Relaxed point defects in ZrPdZn (P63/mmc)

Each is one defect in a periodic cell, named by the atoms that it adds and removes. Nearby atoms may have rearranged, and its site needn't be the most stable one. Unless it was free, the lattice is the bulk crystal's, which may come from another functional.

One interstitial H atom (HPd12Zn12Zr12), relaxed in r2SCAN with the lattice free:
37
Lattice="-6.7855 -3.9176 0.0035 6.7976 -3.9385 -0.0017 -0.0041 -0.0024 11.2364" pbc="T T T"
H 3.376 -5.898 0.007
Zr -2.283 -3.931 0.009
Zr 2.238 -3.926 0.007
Zr 6.769 -3.939 0.005
Pd -0.023 -5.24 1.416
Pd 4.505 -5.246 1.443
Zn -0.031 -2.623 1.409
Zn 4.496 -2.63 1.408
Pd 2.234 -1.314 1.415
Zn 2.205 -6.574 1.505
Zr -2.269 -3.954 2.831
Zr 6.749 -3.951 2.808
Zr 2.225 -3.902 2.829
Pd 2.249 -6.549 4.224
Zn -0.017 -5.247 4.228
Zn 4.501 -5.248 4.216
Pd -0.029 -2.622 4.234
Pd 4.498 -2.628 4.233
Zn 2.231 -1.306 4.226
Zr -2.287 -3.929 5.627
Zr 2.238 -3.93 5.625
Zr 6.767 -3.94 5.623
Zn 2.248 -6.55 7.034
Pd -0.02 -5.237 7.018
Pd 4.499 -5.249 7.026
Zn -0.031 -2.613 7.024
Zn 4.506 -2.636 7.022
Pd 2.238 -1.313 7.016
Zr 0 -7.847 8.442
Zr -2.274 -3.957 8.423
Zr 2.22 -3.905 8.421
Zn 4.544 -5.224 9.745
Pd 2.243 -6.552 9.807
Zn -0.017 -5.236 9.843
Pd -0.026 -2.619 9.836
Pd 4.503 -2.628 9.834
Zn 2.241 -1.312 9.841
